Relaxed crystal structures

CdZnCl4 (Fd-3m), relaxed in r2SCAN+rVV10:
{"group": "Fd-3m", "origin": 2, "cell": {"a": 10.953}, "sites": [["Cd", "8a", 0.125, 0.125, 0.125], ["Zn", "8b", 0.375, 0.375, 0.375], ["Cl", "16c", 0, 0, 0], ["Cl", "16d", 0.5, 0.5, 0.5]]}

CdZnCl4 (Cmcm), relaxed in r2SCAN+rVV10:
{"group": "Cmcm", "cell": {"a": 7.206, "b": 10.105, "c": 7.869}, "sites": [["Cd", "4a", 0, 0, 0], ["Zn", "4c", 0, 0.3518, 0.25], ["Cl", "8f", 0, 0.2528, -0.0022], ["Cl", "8g", 0.2514, 1.0008, 0.25]]}

CdZnCl4 (C2/m), relaxed in r2SCAN+rVV10:
{"group": "C2/m", "cell": {"a": 12.167, "b": 3.776, "c": 12.811, "beta": 101.02}, "sites": [["Cd", "4i", 0.2583, 0.5, 0.1349], ["Zn", "4i", 0.4379, 0.5, 0.6582], ["Cl", "4i", 0.3818, 0.5, 0.8209], ["Cl", "4i", 0.37, 0, 0.0606], ["Cl", "4i", 0.3748, 0.5, 0.3214], ["Cl", "4i", 0.3697, 0, 0.5692]]}

CdZnCl4 (I-4), relaxed in r2SCAN+rVV10:
{"group": "I-4", "cell": {"a": 5.384, "c": 10.845}, "sites": [["Cd", "2a", 0, 0, 0], ["Zn", "2c", 0, 0.5, 0.25], ["Cl", "8g", 0.2616, 0.2717, 0.1314]]}

CdZnCl4 (P2/c), relaxed in r2SCAN+rVV10:
{"group": "P2/c", "cell": {"a": 5.841, "b": 7.401, "c": 6.346, "beta": 89.3}, "sites": [["Cd", "2e", 0, 0.1278, 0.25], ["Zn", "2e", 0, 0.6202, 0.25], ["Cl", "4g", 0.2437, 0.1399, 0.5935], ["Cl", "4g", 0.2358, 0.6118, 0.5706]]}

CdZnCl4 (P2/m), relaxed in r2SCAN+rVV10:
{"group": "P2/m", "cell": {"a": 6.664, "b": 3.726, "c": 12.042, "beta": 99.37}, "sites": [["Cd", "1a", 0, 0, 0], ["Cd", "1e", 0.5, 0.5, 0], ["Zn", "2m", 0.2114, 0, 0.5728], ["Cl", "2n", 0.8683, 0.5, 0.1233], ["Cl", "2m", 0.3672, 0, 0.1226], ["Cl", "2n", 0.3941, 0.5, 0.632], ["Cl", "2m", 0.8912, 0, 0.619]]}

CdZnCl4 (C2/m), relaxed in r2SCAN+rVV10:
{"group": "C2/m", "cell": {"a": 12.168, "b": 8.047, "c": 6.04, "beta": 92.55}, "sites": [["Cd", "4g", 0, 0.2484, 0], ["Zn", "4i", 0.2065, 0, 0.8214], ["Cl", "8j", 0.1342, 0.2398, 0.6889], ["Cl", "4i", 0.1284, 0, 0.169], ["Cl", "4i", 0.3918, 0, 0.7935]]}

CdZnCl4 (P21/m), relaxed in r2SCAN+rVV10:
{"group": "P2_1/m", "cell": {"a": 9.028, "b": 3.778, "c": 9.014, "beta": 109.76}, "sites": [["Cd", "2e", 0.198, 0.75, 0.0677], ["Zn", "2e", 0.6821, 0.75, 0.3202], ["Cl", "2e", 0.6769, 0.75, 0.0597], ["Cl", "2e", 0.0626, 0.25, 0.1798], ["Cl", "2e", 0.4352, 0.75, 0.321], ["Cl", "2e", 0.8155, 0.25, 0.4318]]}

CdZnCl4 (Pc), relaxed in r2SCAN+rVV10:
{"group": "Pc", "cell": {"a": 11.618, "b": 3.69, "c": 7.018, "beta": 93.13}, "sites": [["Cd", "2a", 0, 0.2504, 0], ["Cl", "2a", 0.1223, 0.2572, 0.3421], ["Cl", "2a", 0.8774, 0.2416, 0.6575], ["Zn", "2a", 0.5016, 0.0176, 0.3781], ["Cl", "2a", 0.379, 0.0007, 0.117], ["Cl", "2a", 0.6169, 0.516, 0.3884]]}

CdZnCl4 (P2/c), relaxed in r2SCAN+rVV10:
{"group": "P2/c", "cell": {"a": 6.177, "b": 7.407, "c": 6.348, "beta": 109.91}, "sites": [["Cd", "2e", 0, 0.128, 0.25], ["Zn", "2e", 0, 0.6205, 0.25], ["Cl", "4g", 0.2452, 0.1397, 0.9844], ["Cl", "4g", 0.2364, 0.6117, 0.0061]]}

CdZnCl4 (C2/m), relaxed in r2SCAN+rVV10:
{"group": "C2/m", "cell": {"a": 11.861, "b": 3.679, "c": 19.167, "beta": 101.01}, "sites": [["Cd", "2a", 0, 0, 0], ["Cd", "4i", 0.0053, 0.5, 0.176], ["Zn", "4i", 0.0061, 0, 0.3432], ["Zn", "2d", 0, 0.5, 0.5], ["Cl", "4i", 0.1291, 0, 0.1295], ["Cl", "4i", 0.1234, 0.5, 0.3063], ["Cl", "4i", 0.1176, 0, 0.4621], ["Cl", "4i", 0.1119, 0.5, 0.6187], ["Cl", "4i", 0.1167, 0, 0.7754], ["Cl", "4i", 0.1236, 0.5, 0.9534]]}

CdZnCl4 (Pmn21), relaxed in r2SCAN+rVV10:
{"group": "Pmn2_1", "cell": {"a": 7.383, "b": 6.309, "c": 6.127}, "sites": [["Cd", "2a", 0, 0.4736, 0.23], ["Zn", "2a", 0, 0.8632, 0.6626], ["Cl", "2a", 0, 0.8313, 0.0237], ["Cl", "2a", 0, 0.1955, 0.5347], ["Cl", "4b", 0.2628, 0.3145, -0.003]]}

CdZnCl4 (P2/m), relaxed in HSE06+D3:
{"group": "P2/m", "cell": {"a": 6.685, "b": 3.738, "c": 11.989, "beta": 100.19}, "sites": [["Cd", "1a", 0, 0, 0], ["Cd", "1e", 0.5, 0.5, 0], ["Zn", "2m", 0.2133, 0, 0.5747], ["Cl", "2n", 0.2068, 0.5, 0.1217], ["Cl", "2m", 0.7069, 0, 0.1224], ["Cl", "2n", 0.3977, 0.5, 0.6326], ["Cl", "2m", 0.8939, 0, 0.6192]]}

CdZnCl4 (P2/c), relaxed in HSE06+D3:
{"group": "P2/c", "cell": {"a": 6.121, "b": 7.398, "c": 6.348, "beta": 110.09}, "sites": [["Cd", "2e", 0, 0.1281, 0.25], ["Zn", "2e", 0, 0.6206, 0.25], ["Cl", "4g", 0.2464, 0.1392, 0.9853], ["Cl", "4g", 0.2378, 0.6121, 0.0064]]}

CdZnCl4 (Imma), relaxed in r2SCAN+rVV10:
{"group": "Imma", "cell": {"a": 7.139, "b": 7.589, "c": 10.372}, "sites": [["Cd", "4a", 0, 0, 0], ["Zn", "4c", 0.25, 0.25, 0.25], ["Cl", "8h", 0, 0.0245, 0.252], ["Cl", "8i", 0.2526, 0.25, 0.0117]]}
